Relaxed structures from a DFT study of these cases:
- an O vacancy near the interface of amorphous SiO2 on amorphous InGaZnO4
- an O vacancy with added N near the interface of amorphous SiO2 on amorphous InGaZnO4

They can include metastable forms and reference structures, such as a clean host or a free molecule. Learned potentials proposed many of the starting structures, and made any amorphous part.

A periodic cell (Ga20In20NO149Si35Zn20, charge +1), relaxed in r2SCAN:
245
Lattice="11 0 0 0 11 0 0 0 26.3236" pbc="T T T"
Si 9.326 10.105 0.101
O 4.757 10.295 0.064
O 7.635 9.978 0.197
O 6.718 1.893 0.407
O 9.775 0.572 0.456
Zn 0.466 5.79 0.546
O 1.559 7.485 0.521
Zn 8.836 2.163 0.587
O 4.649 3.759 0.566
Ga 6.279 0.158 0.748
O 2.16 2.521 0.721
O 2.109 10.433 0.83
In 5.408 5.8 0.922
O 9.562 6.038 0.959
O 6.631 7.482 1.145
O 10.023 9.055 1.158
In 8.636 7.588 1.834
Ga 0.919 8.744 1.884
Zn 3.003 3.881 1.968
In 1.901 1.026 2.196
O 9.032 3.27 2.151
O 1.065 4.753 2.178
O 6.04 10.772 2.512
O 4.293 5.411 2.678
Zn 4.613 9.376 2.722
Ga 10.674 3.643 2.833
O 2.729 8.463 2.842
O 10.967 7.518 3.095
O 5.963 2.816 3.168
O 0.723 10.253 3.155
O 0.43 2.04 3.296
O 3.126 2.537 3.444
Zn 7.836 2.54 3.433
O 3.509 10.938 3.359
O 8.136 8.548 3.603
Zn 3.657 6.98 3.745
Ga 5.536 4.489 3.783
Zn 0.805 5.932 3.845
Zn 7.432 10.305 3.845
O 7.011 5.597 3.856
In 5.045 1.183 4.063
Ga 2.242 9.847 4.148
O 8.514 0.883 4.194
O 5.122 8.212 4.32
O 10.336 4.589 4.458
In 10.603 0.636 4.61
Zn 6.834 7.389 4.731
In 9.903 8.204 4.767
O 2.386 6.171 4.963
Ga 2.529 2.196 5.162
O 6.22 10.854 5.33
O 1.675 0.561 5.413
O 4.766 4.584 5.447
In 8.368 4.955 5.384
O 7.269 3.172 5.572
O 2.58 9.038 5.726
O 8.501 6.988 5.832
O 10.149 9.953 5.757
O 4.191 1.786 5.947
Zn 5.087 9.274 6.036
O 0.119 7.103 6.124
O 10.093 1.92 6.245
O 1.834 3.565 6.224
Zn 10.863 3.713 6.229
In 7.917 1.242 6.323
Ga 3.15 4.978 6.301
Ga 1.859 7.518 6.452
Ga 5.634 3.552 6.79
O 6.133 7.95 7.171
O 9.475 4.816 7.276
In 2.015 10.534 7.264
O 2.909 6.402 7.474
Ga 9.932 6.683 7.506
O 6.144 1.869 7.606
O 4.229 10.104 7.619
Ga 4.559 0.934 7.715
O 6.65 4.899 7.685
Zn 9.92 9.945 7.678
O 3.966 3.965 7.8
O 7.954 10.683 7.828
Ga 7.438 8.882 8.035
Zn 10.448 1.756 8.242
O 1.534 8.694 8.191
O 2.794 1.262 8.339
O 9.165 8.204 8.284
O 0.298 0.05 8.415
O 8.573 2.237 8.402
Ga 2.477 3.077 8.434
Zn 5.743 6.49 8.487
Ga 8.005 4.009 8.612
O 0.65 3.288 8.771
O 0.286 6.236 8.81
Ga 7.035 1.286 9.294
In 2.159 7.064 9.353
Ga 10.814 4.688 9.645
O 5.134 0.639 9.675
O 4.225 7.382 9.722
O 6.794 8.995 9.779
In 4.736 9.514 9.762
O 6.794 3.169 9.938
O 8.994 4.907 9.926
Zn 0.913 9.664 9.938
O 3.21 3.089 10.245
O 6.428 6.186 10.44
Zn 5.092 3.639 10.601
O 2.84 10.075 10.703
In 3.135 1.088 10.819
O 10.34 10.296 10.841
O 7.79 0.643 10.868
In 8.386 9.576 11.002
O 1.411 8.008 11.111
Ga 8.033 5.829 11.249
O 0.619 4.997 11.297
O 9.835 2.561 11.381
Ga 5.016 6.849 11.409
Zn 2.27 4.024 11.629
O 4.047 5.1 11.553
Ga 10.578 0.906 11.735
O 9.016 7.319 11.712
In 7.813 2.595 11.801
O 1.295 1.626 11.864
O 4.817 8.616 12.046
O 5.697 2.507 12.235
In 0.175 6.92 12.366
Zn 10.621 3.849 12.618
O 7.646 4.594 12.566
In 2.713 8.96 12.74
O 3.603 1.109 12.936
N 4.544 5.614 12.932
O 7.645 9.474 12.964
O 9.949 0.103 13.354
Si 5.091 1.537 13.443
O 2.161 6.891 13.428
O 5.943 0.161 13.585
O 2.329 4.157 13.552
O 10.252 5.508 13.624
Zn 8.578 7.893 13.625
Ga 5.784 9.239 13.569
O 10.492 8.446 13.688
O 1.4 10.301 13.747
Zn 7.928 0.218 13.814
In 6.008 4.225 13.921
Si 3.026 5.595 13.921
In 1.843 1.803 13.961
O 8.21 2.119 14.002
O 10.861 2.663 14.124
Si 10.856 9.959 14.117
O 6.564 7.694 14.37
O 4.067 9.234 14.502
O 5.122 2.522 14.691
Si 9.47 2.567 14.96
Si 9.773 5.473 15.171
O 8.657 6.681 15.347
O 9.095 4.052 15.504
O 3.494 5.684 15.464
O 6.405 5.274 15.575
Si 6.994 6.732 15.615
O 10.376 10.094 15.673
O 2.128 1.96 15.921
O 0.037 5.72 16.12
Si 4.052 9.678 16.085
O 9.704 1.588 16.218
O 5.385 10.583 16.238
O 7.893 10.787 16.413
O 2.737 10.484 16.531
Si 9.497 0.043 16.642
O 4.392 3.724 17.017
Si 3.62 5.122 16.995
O 6.68 7.422 17.034
Si 2.464 0.985 17.133
O 4.241 8.437 17.083
Si 6.506 0.186 17.216
O 6.3 1.782 17.365
O 2.11 4.972 17.579
Si 0.591 5.528 17.619
Si 4.955 2.527 17.922
Si 5.287 7.493 17.875
O 3.781 1.414 17.995
O 4.498 6.093 17.956
O 1.245 0.947 18.191
O 9.903 10.779 18.169
O 0.575 7.011 18.271
O 10.611 4.55 18.466
O 6.473 10.522 18.691
Si 10.906 0.725 19.04
O 10.063 2.086 19.276
O 5.756 8.074 19.319
O 5.352 3.106 19.388
O 2.611 8.102 19.595
Si 10.348 3.594 19.749
Si 1.159 7.39 19.717
Si 5.878 9.607 19.883
O 4.348 9.967 20.297
O 0.271 0.044 20.447
O 3.127 4.024 20.407
O 0.172 8.411 20.486
Si 4.708 3.862 20.649
O 1.335 6.032 20.562
O 0.665 3.516 20.67
O 9.127 4.148 20.685
O 5.269 5.373 20.854
Si 3.339 8.835 20.852
Si 1.782 4.579 21.082
O 6.731 9.783 21.234
Si 0.614 9.739 21.32
O 4.062 7.676 21.742
O 2.188 9.601 21.689
O 4.964 3.019 22.004
Si 5.023 6.415 22.067
Si 8.83 3.98 22.269
O 6.49 6.964 22.421
O 7.54 3.052 22.515
O 1.937 4.712 22.678
O 10.837 9.828 22.712
O 6.077 0.841 22.848
Si 6.759 10.376 22.763
O 8.907 8.05 22.851
Si 6.111 2.44 22.979
O 10.164 3.421 22.988
O 8.552 5.417 23.037
O 8.34 10.621 23.076
Si 7.86 6.894 23.229
O 4.381 5.573 23.326
Si 9.44 9.493 23.402
O 6.099 9.379 23.83
Si 2.931 5.06 23.888
O 5.781 2.887 24.508
Si 10.577 3.425 24.56
O 2.362 6.342 24.721
O 0.747 2.34 24.807
O 2.978 3.696 24.782
O 7.58 6.935 24.838
O 9.698 9.457 24.989
O 2.997 0.921 25.139
O 2.832 9.088 25.082
O 10.914 4.915 25.156
O 9.138 3.157 25.306
Si 2.253 2.371 25.424
In 8.709 5.255 25.607
In 6.178 8.464 25.63
Si 2.756 7.572 25.704
Si 3.156 10.473 25.905
Si 5.95 3.212 26.082
O 4.309 7.277 26.18
O 6.886 4.547 26.311

A periodic cell (Ga20In20NO149Si35Zn20, charge +1), relaxed in r2SCAN:
245
Lattice="11 0 0 0 11 0 0 0 26.3236" pbc="T T T"
Si 9.332 10.106 0.131
O 4.78 10.308 0.053
O 7.64 9.983 0.205
O 6.733 1.911 0.394
O 9.773 0.571 0.503
O 1.575 7.484 0.529
Zn 8.85 2.176 0.623
O 4.66 3.763 0.571
Zn 0.465 5.794 0.604
Ga 6.296 0.177 0.744
O 2.183 2.518 0.745
O 2.136 10.441 0.832
In 5.42 5.809 0.924
O 9.557 6.037 1.008
O 6.65 7.487 1.161
O 10.027 9.042 1.175
In 8.64 7.59 1.902
Ga 0.947 8.73 1.912
Zn 3.032 3.886 1.989
In 1.924 1.013 2.216
O 9.076 3.244 2.213
O 1.087 4.74 2.212
O 6.072 10.797 2.51
O 4.342 5.412 2.696
Zn 4.647 9.385 2.73
O 2.755 8.462 2.848
Ga 10.72 3.618 2.891
O 0.006 7.488 3.109
O 6.034 2.847 3.193
O 0.766 10.254 3.157
O 0.497 2.032 3.375
O 3.533 10.94 3.368
Zn 7.893 2.498 3.502
O 3.176 2.553 3.469
O 8.193 8.55 3.69
Ga 5.591 4.519 3.806
Zn 3.704 6.998 3.764
O 7.054 5.628 3.946
Zn 0.846 5.912 3.905
Zn 7.44 10.296 3.863
In 5.063 1.215 4.035
O 8.586 0.831 4.249
Ga 2.273 9.834 4.172
O 5.172 8.229 4.298
O 10.402 4.535 4.535
In 10.666 0.607 4.674
In 9.988 8.159 4.812
Zn 6.874 7.409 4.888
O 2.456 6.135 4.956
Ga 2.574 2.206 5.185
O 6.213 10.902 5.303
O 1.763 0.565 5.443
In 8.437 4.943 5.42
O 4.816 4.579 5.485
O 7.332 3.15 5.608
O 2.656 9.005 5.733
O 10.559 9.841 5.785
O 4.268 1.881 5.95
O 8.617 6.959 5.885
Zn 5.093 9.324 5.996
O 0.219 6.991 6.148
O 10.125 1.862 6.335
O 1.91 3.55 6.332
Zn 10.898 3.654 6.341
Ga 3.201 4.978 6.291
In 7.935 1.214 6.368
Ga 1.924 7.514 6.535
Ga 5.7 3.514 6.768
O 6.261 7.958 6.992
O 9.496 4.769 7.341
In 2.03 10.483 7.282
O 3.033 6.362 7.472
O 6.178 1.833 7.641
Ga 10.052 6.615 7.561
O 4.268 10.164 7.574
O 8.168 10.521 7.561
Ga 4.539 0.988 7.68
O 6.664 4.889 7.708
Zn 10.037 9.837 7.651
O 4.062 3.894 7.945
Ga 7.559 8.826 7.958
O 1.619 8.601 8.205
O 2.777 1.265 8.302
Zn 10.393 1.653 8.34
O 9.259 8.114 8.325
Ga 2.421 3.062 8.439
Zn 5.774 6.592 8.383
O 8.527 2.189 8.518
O 0.338 10.982 8.49
Ga 8.026 4.001 8.659
O 0.588 3.229 8.777
O 0.415 6.156 8.861
Ga 6.888 1.427 9.443
In 2.372 6.945 9.424
O 4.416 7.63 9.477
O 5.069 0.714 9.699
Ga 10.854 4.65 9.708
O 6.854 9.066 9.669
In 4.771 9.629 9.713
Zn 4.879 4.073 9.861
Zn 0.861 9.57 9.922
O 6.666 3.268 9.983
O 9.024 4.855 9.996
O 3.106 3.09 10.287
O 6.41 6.17 10.386
O 3.644 5.596 10.692
O 2.781 10.109 10.653
In 3.06 1.126 10.822
O 10.237 10.196 10.845
O 7.663 0.621 10.952
O 1.398 7.982 11.09
In 8.292 9.528 11.058
Ga 7.964 5.754 11.27
Ga 4.935 6.839 11.284
O 9.714 2.467 11.431
O 0.652 4.899 11.393
Ga 10.44 0.804 11.733
Zn 2.522 4.324 11.661
O 8.998 7.252 11.688
O 1.18 1.422 11.909
In 7.687 2.599 11.906
O 4.755 8.669 11.929
O 5.592 2.458 12.333
In 0.224 6.843 12.349
Zn 10.639 3.722 12.587
O 7.529 4.584 12.629
In 2.667 9.054 12.607
O 3.543 0.884 12.937
O 7.518 9.226 13.152
N 5.001 6.217 13.307
O 2.263 7.052 13.427
O 9.827 10.93 13.372
O 5.934 0.082 13.547
Si 4.998 1.415 13.473
O 3.112 4.471 13.458
Ga 5.649 9.209 13.47
O 10.273 5.442 13.627
Zn 8.646 7.741 13.558
O 10.507 8.31 13.74
In 5.647 4.087 13.821
O 1.311 10.222 13.829
Zn 7.858 0.11 13.95
In 1.712 1.404 13.969
O 8.2 2.017 14.048
Si 3.337 5.983 14.005
O 10.861 2.584 14.116
O 5.94 7.121 14.094
Si 10.764 9.838 14.169
O 4.051 9.21 14.501
O 4.943 2.333 14.763
Si 9.468 2.5 14.961
Si 9.663 5.427 15.12
O 8.377 6.539 15.101
O 9.103 3.983 15.514
Si 6.739 6.394 15.457
O 6.326 4.9 15.572
O 3.495 5.977 15.609
O 10.28 9.988 15.719
O 2.022 1.955 15.861
Si 4.019 9.696 16.075
O 9.755 1.531 16.22
O 10.766 5.885 16.184
O 5.361 10.58 16.247
O 7.848 10.838 16.409
O 2.699 10.522 16.456
Si 9.462 0.013 16.674
O 6.46 7.333 16.727
O 4.216 3.799 17.017
Si 2.403 1.011 17.089
Si 3.509 5.231 17.058
O 4.147 8.486 17.12
Si 6.454 0.26 17.208
O 6.219 1.854 17.305
O 1.964 5.094 17.534
Si 0.431 5.614 17.632
Si 5.23 7.511 17.807
O 3.716 1.454 17.941
Si 4.867 2.593 17.863
O 4.428 6.135 18.057
O 1.199 0.925 18.16
O 9.856 10.764 18.206
O 0.429 7.067 18.34
O 10.53 4.566 18.477
O 6.46 10.637 18.699
Si 10.88 0.723 19.048
O 5.894 8.122 19.156
O 10.045 2.089 19.277
O 5.288 3.15 19.331
O 2.547 8.079 19.603
Si 10.326 3.596 19.76
Si 1.081 7.405 19.766
Si 5.896 9.623 19.829
O 4.343 9.905 20.202
O 3.123 4.113 20.415
O 0.284 0.066 20.456
O 0.669 3.514 20.648
Si 4.704 3.89 20.63
O 1.25 6.04 20.598
O 0.137 8.444 20.558
O 9.122 4.142 20.717
Si 3.329 8.816 20.823
O 5.324 5.374 20.853
Si 1.755 4.598 21.096
O 6.707 9.775 21.209
Si 0.626 9.775 21.354
O 4.087 7.665 21.692
O 2.212 9.616 21.68
O 4.97 3.012 21.963
Si 5.045 6.412 22.063
Si 8.831 3.987 22.303
O 6.5 6.974 22.443
O 7.537 3.063 22.544
O 1.916 4.707 22.693
Si 6.761 10.374 22.742
O 6.078 0.841 22.819
O 10.862 9.879 22.752
O 8.932 8.065 22.863
Si 6.1 2.439 22.967
O 10.168 3.431 23.021
O 8.346 10.624 23.036
O 8.562 5.432 23.054
Si 7.878 6.912 23.245
O 4.372 5.566 23.301
Si 9.452 9.517 23.413
O 6.121 9.382 23.824
Si 2.926 5.067 23.89
O 5.75 2.876 24.496
Si 10.585 3.442 24.595
O 2.375 6.362 24.711
O 0.753 2.355 24.84
O 2.978 3.711 24.795
O 7.604 6.96 24.853
O 9.695 9.492 25
O 3.008 0.934 25.142
O 2.847 9.096 25.085
O 10.923 4.934 25.189
O 9.15 3.175 25.345
Si 2.264 2.38 25.446
In 8.722 5.28 25.637
In 6.197 8.481 25.642
Si 2.768 7.58 25.709
Si 3.174 10.484 25.906
Si 5.95 3.219 26.067
O 4.325 7.284 26.179
O 6.878 4.564 26.272

A periodic cell (Ga20In20NO149Si35Zn20, charge +2, net moment 1 μB), relaxed in r2SCAN:
245
Lattice="11 0 0 0 11 0 0 0 26.3236" pbc="T T T"
Si 9.333 10.105 0.11
O 4.739 10.295 0.106
O 7.639 9.997 0.185
O 9.799 0.562 0.489
O 6.75 1.919 0.477
Zn 0.471 5.807 0.546
O 1.562 7.493 0.513
Zn 8.863 2.155 0.612
O 4.655 3.765 0.618
Ga 6.287 0.175 0.72
O 2.148 2.527 0.727
O 2.074 10.426 0.809
In 5.42 5.823 0.917
O 9.57 6.031 1.002
O 6.668 7.486 1.156
O 10.018 9.047 1.165
Zn 3.022 3.909 1.945
In 8.655 7.584 1.903
Ga 0.914 8.772 1.861
In 1.869 1.034 2.168
O 9.093 3.268 2.174
O 1.097 4.783 2.188
O 6.034 10.842 2.488
Zn 4.575 9.447 2.618
O 4.312 5.47 2.679
O 2.679 8.506 2.826
Ga 10.721 3.675 2.857
O 10.96 7.535 3.096
O 0.704 10.305 3.139
O 6.022 2.921 3.185
O 3.48 10.984 3.315
O 0.519 2.108 3.392
Zn 7.867 2.545 3.419
O 3.175 2.591 3.418
Zn 3.665 7.052 3.708
O 8.173 8.597 3.67
Ga 5.568 4.59 3.779
Zn 0.838 5.973 3.841
Zn 7.402 10.341 3.809
O 7.03 5.714 3.898
In 5.008 1.281 3.965
Ga 2.227 9.886 4.133
O 8.552 0.888 4.191
O 5.112 8.313 4.2
O 10.374 4.618 4.486
In 10.63 0.654 4.624
Zn 6.824 7.494 4.801
In 9.975 8.231 4.796
O 2.415 6.217 4.951
Ga 2.494 2.257 5.103
O 6.179 10.988 5.245
In 8.422 5.027 5.344
O 1.72 0.602 5.405
O 4.781 4.671 5.448
O 7.305 3.258 5.605
O 2.601 9.079 5.711
O 10.456 9.926 5.791
O 4.193 1.942 5.885
O 8.608 7.032 5.891
Zn 5.03 9.435 5.873
O 1.842 3.614 6.236
Ga 3.141 4.996 6.244
O 0.214 7.088 6.166
In 7.906 1.279 6.278
O 10.099 1.919 6.272
Zn 10.851 3.716 6.272
Ga 1.94 7.56 6.489
Ga 5.645 3.577 6.715
O 6.174 8.019 6.815
In 1.959 10.544 7.246
O 9.449 4.845 7.303
O 3.158 6.462 7.415
O 6.109 1.873 7.519
Ga 9.986 6.707 7.516
O 4.23 10.195 7.514
Ga 4.472 1.023 7.577
Zn 9.922 9.958 7.649
O 8.017 10.595 7.574
O 6.511 4.998 7.697
Ga 7.47 8.818 7.849
O 3.985 3.977 7.885
Zn 5.279 6.631 7.911
O 1.643 8.654 8.239
O 2.744 1.307 8.27
Zn 10.377 1.743 8.279
O 9.193 8.206 8.31
O 8.497 2.287 8.38
O 0.283 0.042 8.464
Ga 2.42 3.103 8.459
Ga 7.948 4.096 8.532
O 0.583 3.307 8.742
O 0.339 6.244 8.856
Ga 6.874 1.404 9.209
In 2.291 6.985 9.416
O 4.416 7.614 9.444
O 5.066 0.724 9.622
Ga 10.757 4.698 9.642
O 6.808 8.963 9.579
In 4.781 9.639 9.637
O 6.63 3.245 9.842
Zn 4.915 4.219 9.905
O 8.915 4.901 9.92
Zn 0.947 9.643 9.919
O 3.175 3.138 10.265
O 2.839 10.152 10.639
O 7.704 0.617 10.663
O 3.416 5.653 10.659
In 3.197 1.174 10.818
In 8.35 9.576 10.796
O 6.179 5.798 10.856
O 10.341 10.173 10.874
Ga 4.779 6.89 11.225
Ga 7.929 5.7 11.33
O 1.496 7.994 11.262
O 9.814 2.417 11.356
O 0.463 4.955 11.352
In 7.767 2.563 11.532
Zn 2.302 4.298 11.548
Ga 10.607 0.81 11.722
O 8.899 7.223 11.719
O 1.32 1.454 11.878
O 4.803 8.675 11.934
In 10.972 6.944 12.179
O 5.926 2.534 12.485
Zn 10.313 3.869 12.614
O 8.127 4.376 12.631
In 2.766 9.216 12.627
O 7.632 9.478 12.753
O 3.697 1.101 12.933
N 4.13 6.248 13.135
O 9.957 0.087 13.385
O 2.808 6.746 13.446
Si 5.159 1.519 13.53
O 2.547 3.97 13.483
Ga 5.789 9.251 13.466
O 6.002 0.125 13.635
Zn 8.546 7.973 13.598
Zn 7.966 0.17 13.722
O 10.47 5.569 13.722
O 10.482 8.421 13.662
O 1.397 10.291 13.807
In 1.853 1.725 13.921
O 10.905 2.695 14.111
Si 10.851 9.924 14.139
O 8.259 2.035 14.217
Si 3.182 5.239 14.19
In 6.795 3.626 14.308
O 4.08 9.275 14.432
O 6.676 7.947 14.503
O 5.183 2.406 14.862
Si 9.606 2.51 15.043
O 6.191 5.386 15.001
Si 9.82 5.476 15.19
O 8.605 6.579 15.304
O 9.086 4.027 15.466
Si 6.94 6.693 15.503
O 3.305 5.467 15.727
O 10.367 10.029 15.69
O 2.214 1.881 15.878
Si 4.106 9.628 16.045
O 0.011 5.644 16.238
O 9.88 1.551 16.297
O 5.429 10.53 16.277
O 2.785 10.398 16.545
O 7.948 10.816 16.468
Si 9.553 0.003 16.696
O 4.313 8.302 16.931
O 6.603 7.017 17.038
Si 2.504 0.911 17.116
Si 6.542 0.157 17.25
O 4.422 3.692 17.23
Si 3.506 4.991 17.282
O 6.327 1.756 17.424
O 1.992 4.8 17.819
Si 0.503 5.455 17.759
Si 5.251 7.379 17.871
O 3.801 1.317 18.019
Si 4.972 2.424 18.05
O 1.263 0.919 18.147
O 4.326 6.082 18.138
O 9.966 10.704 18.212
O 0.538 6.96 18.341
O 10.461 4.516 18.552
O 6.511 10.503 18.725
Si 10.97 0.673 19.062
O 5.782 8.052 19.246
O 10.097 2.011 19.322
O 5.356 2.933 19.539
O 2.591 8.1 19.594
Si 10.301 3.522 19.825
Si 1.153 7.37 19.768
Si 5.891 9.56 19.88
O 4.359 9.914 20.285
O 3.131 3.982 20.439
O 0.398 0.011 20.455
O 0.174 8.386 20.548
O 1.367 6.016 20.608
O 0.645 3.514 20.706
Si 4.698 3.775 20.744
O 9.057 4.029 20.743
O 5.311 5.272 20.902
Si 3.355 8.787 20.858
Si 1.786 4.551 21.115
O 6.727 9.716 21.244
Si 0.658 9.71 21.365
O 4.098 7.604 21.694
O 2.226 9.527 21.748
O 4.892 2.97 22.126
Si 5.058 6.36 22.076
Si 8.79 3.927 22.334
O 6.519 6.934 22.416
O 7.487 3.03 22.615
O 1.953 4.677 22.709
O 10.848 9.848 22.732
Si 6.754 10.329 22.767
O 6.061 0.788 22.857
O 8.938 8.027 22.866
O 10.142 3.377 23.024
Si 6.07 2.379 23.056
O 8.56 5.389 23.063
O 8.332 10.587 23.076
Si 7.883 6.873 23.238
O 4.403 5.557 23.352
Si 9.452 9.48 23.411
O 6.09 9.338 23.838
Si 2.95 5.05 23.909
O 5.738 2.788 24.591
Si 10.578 3.422 24.587
O 2.38 6.34 24.727
O 0.754 2.341 24.818
O 2.995 3.698 24.818
O 7.597 6.928 24.846
O 9.708 9.461 24.998
O 3.003 0.922 25.148
O 2.841 9.087 25.073
O 10.917 4.919 25.167
O 9.147 3.165 25.35
Si 2.257 2.37 25.431
In 8.719 5.263 25.641
In 6.212 8.453 25.642
Si 2.765 7.576 25.703
Si 3.146 10.47 25.903
Si 5.95 3.208 26.133
O 4.319 7.295 26.194
O 6.873 4.558 26.298

A periodic cell (Ga20In20NO149Si35Zn20, charge +2, net moment 1 μB), relaxed in r2SCAN:
245
Lattice="11 0 0 0 11 0 0 0 26.3236" pbc="T T T"
Si 9.32 10.102 0.118
O 4.723 10.279 0.131
O 7.628 9.984 0.182
O 6.727 1.909 0.434
O 9.765 0.56 0.531
O 1.552 7.478 0.518
Zn 8.833 2.159 0.633
O 4.648 3.764 0.603
Zn 0.46 5.791 0.569
Ga 6.279 0.17 0.717
O 2.155 2.511 0.736
O 2.056 10.412 0.814
In 5.412 5.813 0.915
O 9.552 6.013 1.008
O 6.643 7.489 1.168
O 10.007 9.036 1.167
In 8.637 7.575 1.892
Ga 0.917 8.753 1.863
Zn 3.019 3.892 1.953
In 1.873 1.017 2.18
O 9.068 3.244 2.211
O 1.085 4.756 2.199
O 6.052 10.831 2.49
Zn 4.597 9.418 2.611
O 4.308 5.447 2.679
O 2.702 8.481 2.818
Ga 10.711 3.647 2.871
O 10.975 7.508 3.089
O 6.018 2.892 3.175
O 0.717 10.272 3.15
O 3.495 10.957 3.308
O 0.496 2.069 3.382
O 3.167 2.564 3.43
Zn 7.864 2.528 3.489
Zn 3.675 7.03 3.719
O 8.179 8.58 3.67
Ga 5.56 4.56 3.774
Zn 7.409 10.317 3.815
O 7.022 5.682 3.912
Zn 0.838 5.944 3.862
In 5.015 1.252 3.965
Ga 2.249 9.852 4.128
O 8.564 0.85 4.226
O 5.131 8.288 4.207
O 10.375 4.578 4.504
In 10.65 0.618 4.639
Zn 6.838 7.467 4.82
In 9.987 8.205 4.786
O 2.427 6.188 4.954
Ga 2.523 2.235 5.133
O 6.186 10.949 5.247
O 1.741 0.58 5.408
O 4.776 4.62 5.445
In 8.413 4.994 5.355
O 7.319 3.191 5.582
O 2.639 9.047 5.703
O 10.505 9.885 5.794
O 4.228 1.917 5.901
O 8.617 7.006 5.873
Zn 5.032 9.39 5.894
O 0.225 7.061 6.143
O 1.851 3.59 6.245
In 7.91 1.228 6.31
O 10.115 1.876 6.309
Zn 10.863 3.688 6.297
Ga 3.15 4.974 6.259
Ga 1.952 7.535 6.492
Ga 5.639 3.517 6.703
O 6.193 7.982 6.832
In 1.984 10.507 7.245
O 9.445 4.808 7.284
O 3.182 6.442 7.416
O 6.127 1.826 7.542
Ga 10.014 6.66 7.507
O 4.252 10.161 7.532
Ga 4.482 0.987 7.617
Zn 9.959 9.883 7.647
O 8.068 10.538 7.56
O 6.532 4.941 7.655
O 3.99 3.937 7.898
Ga 7.481 8.786 7.875
Zn 5.319 6.595 7.957
O 2.74 1.273 8.248
O 1.639 8.632 8.211
Zn 10.375 1.699 8.315
O 9.207 8.149 8.313
O 8.506 2.254 8.401
O 0.29 0.003 8.473
Ga 2.421 3.06 8.486
Ga 7.957 4.071 8.537
O 0.581 3.258 8.758
O 0.402 6.157 8.773
Ga 6.854 1.385 9.257
In 2.308 6.96 9.412
O 4.423 7.595 9.451
O 5.054 0.705 9.648
O 6.825 8.988 9.598
Ga 10.788 4.681 9.66
In 4.768 9.612 9.701
O 6.629 3.221 9.85
Zn 4.906 4.187 9.88
O 8.946 4.874 9.905
Zn 0.956 9.619 9.953
O 3.175 3.093 10.278
O 6.273 5.848 10.646
O 7.695 0.614 10.713
O 3.459 5.621 10.667
O 2.849 10.126 10.708
In 8.399 9.538 10.817
In 3.171 1.139 10.909
O 10.356 10.251 10.863
O 1.414 7.999 11.113
Ga 4.851 6.818 11.227
Ga 7.978 5.75 11.28
O 9.806 2.428 11.373
O 0.473 4.952 11.363
In 7.765 2.583 11.56
Zn 2.318 4.287 11.555
O 8.968 7.247 11.693
Ga 10.634 0.843 11.795
O 1.317 1.555 11.94
O 4.775 8.581 11.973
In 0.137 6.911 12.363
O 5.909 2.579 12.509
Zn 10.292 3.894 12.606
O 8.06 4.424 12.604
In 2.699 8.957 12.717
O 7.606 9.478 12.742
O 3.674 1.232 13
N 4.469 6.013 13.11
O 9.944 0.087 13.405
Si 5.169 1.534 13.542
O 2.492 4.186 13.491
O 2.11 6.898 13.491
Ga 5.762 9.234 13.468
O 5.974 0.122 13.584
Zn 8.521 7.939 13.554
Zn 7.952 0.172 13.685
O 10.319 5.54 13.732
O 10.403 8.421 13.69
O 1.376 10.195 13.749
In 1.895 2.026 13.943
O 10.86 2.74 14.121
Si 2.98 5.639 14.055
O 8.236 2.047 14.171
Si 10.846 9.908 14.151
In 6.805 3.702 14.311
O 6.681 7.905 14.443
O 4.089 9.247 14.464
O 5.274 2.389 14.893
Si 9.561 2.516 15.04
O 6.185 5.393 15.141
Si 9.755 5.466 15.23
O 8.585 6.597 15.398
O 9.004 4.017 15.49
Si 6.931 6.736 15.547
O 3.283 5.677 15.62
O 10.368 10.045 15.704
O 2.162 2.021 15.909
Si 4.079 9.695 16.051
O 10.982 5.622 16.228
O 9.841 1.561 16.291
O 5.417 10.587 16.252
O 2.768 10.522 16.478
O 7.928 10.825 16.493
Si 9.537 0.01 16.7
O 6.565 7.195 17.034
O 4.237 8.432 17.03
Si 2.479 1.01 17.102
O 4.425 3.771 17.083
Si 3.513 5.087 17.123
Si 6.518 0.2 17.251
O 6.315 1.806 17.398
O 2.026 4.831 17.725
Si 0.533 5.462 17.732
Si 5.204 7.463 17.886
O 3.785 1.425 17.987
Si 4.958 2.532 17.963
O 1.251 0.967 18.148
O 4.33 6.122 18.065
O 9.959 10.727 18.216
O 0.566 6.967 18.322
O 10.51 4.525 18.558
O 6.447 10.55 18.728
Si 10.96 0.702 19.059
O 10.077 2.032 19.33
O 5.738 8.087 19.285
O 5.346 3.074 19.441
O 2.597 8.09 19.631
Si 10.314 3.54 19.828
Si 1.147 7.375 19.763
Si 5.853 9.603 19.896
O 4.326 9.95 20.326
O 0.397 0.033 20.447
O 3.12 4.024 20.431
O 0.162 8.406 20.523
O 1.319 6.021 20.617
O 0.65 3.501 20.721
Si 4.696 3.843 20.692
O 9.079 4.072 20.75
O 5.289 5.341 20.89
Si 3.337 8.806 20.892
Si 1.773 4.564 21.117
O 6.708 9.751 21.251
Si 0.635 9.727 21.351
O 4.083 7.645 21.756
O 2.193 9.537 21.767
O 4.926 2.999 22.049
Si 5.042 6.39 22.096
Si 8.801 3.944 22.336
O 6.508 6.947 22.449
O 7.503 3.038 22.604
O 1.944 4.683 22.712
O 10.812 9.872 22.71
Si 6.727 10.351 22.777
O 6.042 0.815 22.859
O 8.926 8.041 22.881
Si 6.069 2.409 23.02
O 10.143 3.385 23.039
O 8.558 5.398 23.088
O 8.303 10.601 23.103
Si 7.878 6.885 23.256
O 4.397 5.553 23.358
Si 9.434 9.501 23.415
O 6.055 9.366 23.85
Si 2.944 5.041 23.91
O 5.722 2.836 24.551
Si 10.576 3.41 24.601
O 2.37 6.325 24.736
O 0.747 2.324 24.835
O 2.985 3.684 24.814
O 7.598 6.942 24.866
O 9.718 9.49 25
O 2.831 9.075 25.081
O 3 0.908 25.158
O 10.913 4.907 25.186
Si 2.255 2.358 25.438
O 9.146 3.151 25.367
In 8.714 5.256 25.632
In 6.191 8.452 25.64
Si 2.755 7.562 25.707
Si 3.134 10.456 25.912
Si 5.937 3.212 26.103
O 4.31 7.285 26.195
O 6.87 4.553 26.294
